Relaxed surfaces of CsK2YNb2O8 (P-3)

Miller indices refer to the conventional cell with roughly a = 6.2 Å, c = 7.8 Å. A slab's termination, or an adsorbate's site, needn't be the most stable one. Unless it was free, the lattice is the bulk crystal's, which may come from another functional.

A (0001) slab (4 Cs, 8 K, 8 Nb, 32 O and 4 Y atoms), relaxed in r2SCAN:
56
Lattice="6.1602 0 0 0 10.6697 0 0 0 32.0613" pbc="T T F"
Cs 6.072 10.62 8.14
O 6.059 7.652 8.383
O 3.176 1.318 8.464
Nb 0.05 7.232 10.104
Nb 3.029 1.664 10.21
K 6.151 3.727 10.619
O 1.483 6.107 10.564
O 3.384 3.439 10.709
O 1.286 1.221 10.772
O 4.66 6.456 10.819
K 3.107 8.751 10.771
O 0.322 8.873 10.96
O 4.289 0.565 11.053
Y 3.083 5.324 11.935
Y 6.155 0.024 12.225
O 1.514 4.284 13.232
O 2.874 7.198 13.287
O 4.684 4.553 13.373
O 1.759 10.003 13.467
O 5.941 1.819 13.556
K 6.149 7.109 13.556
O 4.748 9.535 13.565
K 3.092 1.8 13.651
Nb 6.138 3.605 14.06
Nb 3.095 8.866 14.126
O 0.067 3.768 15.847
O 3.028 8.721 15.912
Cs 3.006 5.395 15.951
O 0.052 7.284 16.149
Cs 0.074 10.609 16.11
O 3.013 1.567 16.214
Nb 6.145 7.139 17.936
Nb 3.102 1.73 18.001
K 6.149 3.535 18.411
O 3.299 3.516 18.505
O 4.493 6.47 18.496
K 3.091 8.896 18.505
O 1.321 6.002 18.594
O 4.556 0.782 18.688
O 1.566 1.05 18.829
O 0.206 8.806 18.775
Y 3.085 5.311 19.836
Y 6.158 0.011 20.126
O 4.952 4.77 21.008
O 2.758 7.131 21.102
O 4.58 9.549 21.243
O 1.794 4.114 21.289
K 6.134 7.253 21.291
K 3.089 1.608 21.443
O 5.856 1.896 21.353
O 1.598 9.897 21.498
Nb 0.051 3.671 21.852
Nb 3.03 8.773 21.957
O 6.064 4.017 23.597
O 3.182 8.353 23.679
Cs 3.168 5.385 23.921

A (0001) slab (2 Cs, 4 K, 4 Nb, 16 O and 2 Y atoms), relaxed in r2SCAN with the first 13 atoms held:
28
Lattice="6.1602 0 0 -3.0801 5.3349 0 0 0 31.9451" pbc="T T F"
O -0.176 1.826 13.434
O 1.587 4.27 13.434
O -1.411 4.574 13.434
K 3.08 1.778 13.562
Nb 0 3.557 14.119
O 0 3.557 15.914
Cs 0 0 16.031
O 3.08 1.778 16.147
Nb 3.08 1.778 17.942
K 0 3.557 18.499
O 4.491 0.76 18.628
O 1.493 1.065 18.628
O 3.256 3.509 18.628
Cs 0 0 8.231
O 3.08 1.778 8.311
Nb 3.08 1.778 10.11
O 4.487 0.709 10.729
O 1.45 1.095 10.729
O 3.303 3.532 10.729
K 0 3.557 10.949
Y 0 0 12.217
Y 0 0 20.085
O -0.504 1.857 21.199
O 1.724 3.969 21.199
O -1.219 4.843 21.199
Nb 0 3.557 21.832
K 3.08 1.778 22.455
O 0 3.557 23.596

A (01-11) slab (6 Cs, 12 K, 12 Nb, 48 O and 6 Y atoms), relaxed in r2SCAN:
84
Lattice="6.1602 0 0 0 18.967 0 0 0 29.7088" pbc="T T F"
O 2.879 12.758 8.345
O 0.445 3.108 8.535
K 3.31 3.146 8.468
O 1.635 5.884 8.528
Cs 2.861 9.876 8.523
K 0.127 12.727 8.553
Nb 0.4 4.745 9.328
K 0.156 0.723 9.574
O 4.731 5.184 9.645
O 0.071 10.384 9.685
Nb 3.166 13.358 10.038
O 3.218 1.076 10.068
O 4.812 14.305 10.138
O 1.608 17.499 10.246
O 4.74 17.491 10.16
Y 2.963 6.366 10.379
O 4.364 8.143 10.382
O 1.668 14.385 10.56
Y 0.066 15.933 10.688
O 1.321 7.902 10.757
Nb 5.972 8.991 10.817
Nb 3.195 18.351 10.759
O 1.387 4.677 10.895
O 3.267 11.864 11.064
K 2.941 9.676 12.513
Cs 3.238 3.014 12.626
O 3.392 6.143 12.57
O 5.842 9.529 12.604
O 3.228 18.416 12.598
Cs 6.067 12.616 12.727
K 0.035 5.984 12.773
O 6.001 15.727 12.799
K 3.022 15.555 13.028
O 6.031 3.815 14.122
O 3.249 13.344 14.345
Nb 3.127 6.613 14.36
O 1.604 7.692 14.484
O 1.642 1.468 14.597
Nb 6.103 16.184 14.637
O 4.67 1.333 14.805
O 1.553 10.882 14.775
O 4.607 7.604 14.933
Y 0 9.243 14.854
O 1.491 17.154 14.904
Y 3.08 18.727 14.854
Nb 0.058 2.303 15.072
O 4.518 17.019 15.111
O 4.556 10.794 15.225
Nb 3.034 11.873 15.349
O 2.911 5.143 15.363
O 0.129 14.671 15.587
K 3.139 2.931 16.681
O 0.159 2.76 16.91
K 6.125 12.502 16.935
Cs 0.094 5.87 16.982
O 2.932 0.071 17.111
O 0.318 8.958 17.105
O 2.768 12.344 17.139
Cs 2.922 15.473 17.083
K 3.219 8.811 17.196
O 2.893 6.623 18.645
O 4.773 13.81 18.813
Nb 0.188 9.496 18.891
Nb 2.965 0.135 18.95
Y 6.094 2.554 19.021
O 4.84 10.584 18.952
O 4.492 4.102 19.148
O 1.796 10.344 19.327
Y 3.197 12.121 19.33
O 1.42 0.996 19.548
O 4.552 0.988 19.462
O 1.348 4.182 19.571
O 2.943 17.411 19.641
Nb 2.994 5.129 19.671
O 6.089 8.102 20.024
O 1.429 13.303 20.064
K 6.004 17.764 20.135
Nb 5.76 13.742 20.381
K 6.033 5.76 21.156
Cs 3.299 8.611 21.185
O 4.525 12.603 21.181
K 2.85 15.34 21.241
O 5.715 15.378 21.174
O 3.281 5.729 21.364

A (01-12) slab (4 Cs, 8 K, 8 Nb, 32 O and 4 Y atoms), relaxed in r2SCAN:
56
Lattice="6.1602 0 0 0 13.2408 0 0 0 29.882" pbc="T T F"
O 3.38 6.352 8.734
O 2.943 11.804 9.298
O 1.379 4.063 9.432
K 0.188 11.849 9.351
Nb 2.989 4.972 9.785
O 4.475 3.857 10.058
Cs 3.137 8.994 10.181
O 4.871 0.726 10.286
Y 0.065 2.491 10.251
O 1.723 1.021 10.54
Nb 3.204 13.083 10.557
K 6.051 5.966 10.981
O 0.04 9.926 11.171
O 2.69 5.761 11.463
O 3.253 12.251 12.17
O 0.208 3.102 12.338
K 3.086 2.91 12.446
O 4.839 7.83 12.794
Nb 0.036 9.115 12.789
O 1.691 8.297 13.048
Cs 0.073 0.055 13.23
Y 3.066 6.562 13.503
O 4.543 4.913 13.941
Nb 6.157 3.982 13.994
K 3.13 10.517 14.1
O 1.372 5.228 14.206
O 5.92 10.296 14.207
O 3.073 1.519 14.568
O 0.008 2.78 15.314
O 3.32 7.243 15.675
O 1.708 12.312 15.676
K 6.11 7.022 15.782
Nb 3.083 0.317 15.888
O 4.697 12.627 15.941
Y 0.014 10.978 16.379
Cs 3.007 4.244 16.652
O 1.389 9.243 16.834
Nb 3.044 8.425 17.093
O 4.402 9.71 17.088
K 6.155 1.389 17.436
O 2.873 1.197 17.544
O 5.988 5.289 17.712
O 0.39 11.779 18.419
O 3.04 7.614 18.711
K 3.19 11.574 18.901
O 1.358 3.278 19.342
Nb 6.036 4.456 19.325
Y 3.015 1.808 19.631
O 4.369 3.573 19.596
Cs 6.103 8.546 19.701
O 4.765 0.442 19.824
Nb 0.091 12.568 20.097
O 1.701 0.236 20.45
K 2.893 5.69 20.531
O 0.137 5.735 20.584
O 5.861 11.188 21.148
